Relaxed structures: P63/mmc Cd(10-11) on F-43m CdS(110)

4 cells of Cd(10-11) on 3 of CdS(110), with [1-210] along [001]; the film is strained by +1.6% and −1.7% in the plane and +0.5% along its normal. The learned potential PET-MAD placed the film on the substrate, for up to three pairs of terminations. DFT then relaxed up to 6 Å on each side of the interface, with the rest of the substrate held and the rest of the film rigid, and the same atoms of each slab alone.

The strained slab of P63/mmc Cd(10-11) alone (Cd40), relaxed in r2SCAN+rVV10:
40
Lattice="0 5.862 0 -12.4352 0 0 0 0 24" pbc="T T F"
Cd -4.032 1.344 6.876
Cd -10.396 2.811 6.87
Cd -4.029 4.275 6.876
Cd -10.395 5.741 6.87
Cd -6.71 2.81 7.449
Cd -0.635 4.276 7.446
Cd -6.712 5.74 7.45
Cd -0.633 1.346 7.452
Cd -8.866 1.346 9.166
Cd -8.873 4.276 9.169
Cd -2.691 2.812 9.288
Cd -2.685 5.742 9.284
Cd -5.474 1.344 9.895
Cd -11.684 2.81 9.876
Cd -5.472 4.276 9.896
Cd -11.679 5.741 9.874
Cd -1.452 1.344 11.696
Cd -7.704 2.81 11.653
Cd -1.446 4.276 11.691
Cd -7.704 5.741 11.654
Cd -10.509 1.347 12.225
Cd -4.291 2.812 12.225
Cd -10.509 4.278 12.225
Cd -4.291 5.743 12.225
Cd -6.473 1.343 14.169
Cd -0.256 2.808 14.169
Cd -6.473 4.274 14.169
Cd -0.256 5.739 14.169
Cd -3.172 1.351 14.656
Cd -9.389 2.816 14.656
Cd -3.172 4.282 14.656
Cd -9.389 5.747 14.656
Cd -11.431 1.33 16.64
Cd -5.213 2.795 16.64
Cd -11.431 4.261 16.64
Cd -5.213 5.726 16.64
Cd -8.002 1.342 17.053
Cd -1.784 2.807 17.053
Cd -8.002 4.273 17.053
Cd -1.784 5.738 17.053

The interface (Cd73S33), relaxed in r2SCAN+rVV10:
106
Lattice="0 5.862 0 -12.4352 0 0 0 0 48" pbc="T T F"
S -10.355 1.59 7.292
S -6.21 1.59 7.292
S -2.065 1.59 7.292
Cd -12.429 0.443 7.94
Cd -8.283 0.443 7.94
Cd -4.138 0.443 7.94
Cd -10.358 2.965 9.389
Cd -6.213 2.965 9.389
Cd -2.067 2.965 9.389
S -12.43 4.418 9.558
S -8.285 4.418 9.558
S -4.14 4.418 9.558
S -10.359 1.511 11.529
S -6.214 1.511 11.529
S -2.069 1.511 11.529
Cd -12.432 0.048 11.623
Cd -8.287 0.048 11.623
Cd -4.142 0.048 11.623
Cd -10.363 2.931 13.633
Cd -6.218 2.931 13.633
Cd -2.072 2.931 13.633
S -8.29 4.396 13.633
S -4.145 4.396 13.633
S 0 4.396 13.633
Cd -8.29 0 15.706
Cd -4.145 0 15.706
Cd 0 0 15.706
S -10.363 1.466 15.706
S -6.218 1.466 15.706
S -2.072 1.466 15.706
Cd -10.363 2.931 17.779
Cd -6.218 2.931 17.779
Cd -2.072 2.931 17.779
S -8.29 4.396 17.779
S -4.145 4.396 17.779
S 0 4.396 17.779
Cd -8.29 0 19.851
Cd -4.145 0 19.851
Cd 0 0 19.851
S -10.363 1.466 19.851
S -6.218 1.466 19.851
S -2.072 1.466 19.851
Cd -10.363 2.931 21.924
Cd -6.218 2.931 21.924
Cd -2.072 2.931 21.924
S -8.29 4.396 21.924
S -4.145 4.396 21.924
S 0 4.396 21.924
Cd -8.288 0.014 23.977
Cd -4.155 0.022 23.978
S -10.376 1.447 23.97
S -2.056 1.446 23.963
S -6.222 1.474 23.99
Cd -12.428 5.828 24.023
Cd -10.427 2.878 26.042
Cd -6.209 2.991 26.036
Cd -2.033 2.981 25.96
S -8.344 4.345 26.002
S -4.118 4.405 26.039
S -12.416 4.439 26.157
S -6.219 1.45 28.018
S -2.034 1.442 27.982
Cd -8.34 5.85 28
S -10.391 1.478 28.138
Cd -4.174 5.832 28.142
Cd -12.401 5.748 28.378
Cd -1.978 2.941 30.055
Cd -9.786 2.878 30.328
Cd -7.382 4.477 30.379
Cd -7.128 1.62 30.472
Cd -4.597 4.297 30.516
Cd -2.053 5.738 30.639
Cd -12.049 4.415 31.112
Cd -9.597 0.08 31.45
Cd -4.152 1.548 31.436
Cd -12.087 1.557 31.772
Cd -6.241 0.084 32.902
Cd -6.225 3.079 32.922
Cd -1.576 3.123 33.453
Cd -1.593 0.152 33.621
Cd -8.549 4.503 33.974
Cd -8.531 1.606 34.063
Cd -4.044 4.524 34.26
Cd -11.132 0.115 34.353
Cd -4.116 1.609 34.429
Cd -11.142 3.072 34.376
Cd -6.944 0.135 36.309
Cd -0.726 1.6 36.309
Cd -6.944 3.066 36.309
Cd -0.726 4.531 36.309
Cd -3.646 0.139 36.85
Cd -9.863 1.604 36.85
Cd -3.646 3.069 36.85
Cd -9.863 4.535 36.85
Cd -12.03 0.133 38.687
Cd -5.812 1.599 38.687
Cd -12.03 3.064 38.687
Cd -5.812 4.53 38.687
Cd -8.386 0.132 39.217
Cd -2.168 1.597 39.217
Cd -8.386 3.063 39.217
Cd -2.168 4.528 39.217
Cd -4.256 0.127 40.781
Cd -10.473 1.593 40.781
Cd -4.256 3.058 40.781
Cd -10.473 4.524 40.781

The strained slab of P63/mmc Cd(10-11) alone (Cd40), relaxed in r2SCAN+rVV10:
40
Lattice="0 5.862 0 -12.4352 0 0 0 0 24" pbc="T T F"
Cd -7.29 1.552 6.742
Cd -7.29 4.483 6.742
Cd -1.935 0.102 7.127
Cd -4.442 1.57 7.123
Cd -1.935 3.034 7.129
Cd -4.442 4.501 7.122
Cd -9.535 0.093 7.888
Cd -9.534 3.024 7.89
Cd -12.046 1.565 8.148
Cd -12.046 4.496 8.148
Cd -6.026 0.098 9.347
Cd -6.026 3.029 9.346
Cd -1.386 0.098 10.232
Cd -1.386 3.029 10.232
Cd -8.32 1.561 10.495
Cd -8.319 4.492 10.496
Cd -3.892 1.565 10.741
Cd -3.893 4.496 10.743
Cd -10.926 0.098 10.919
Cd -10.926 3.029 10.92
Cd -6.749 0.101 12.805
Cd -0.531 1.567 12.805
Cd -6.749 3.033 12.805
Cd -0.531 4.498 12.805
Cd -3.451 0.105 13.346
Cd -9.669 1.571 13.346
Cd -3.451 3.036 13.346
Cd -9.669 4.502 13.346
Cd -11.835 0.1 15.183
Cd -5.617 1.566 15.183
Cd -11.835 3.031 15.183
Cd -5.617 4.497 15.183
Cd -8.191 0.099 15.712
Cd -1.974 1.564 15.712
Cd -8.191 3.03 15.712
Cd -1.974 4.495 15.712
Cd -4.061 0.094 17.277
Cd -10.279 1.559 17.277
Cd -4.061 3.025 17.277
Cd -10.279 4.49 17.277
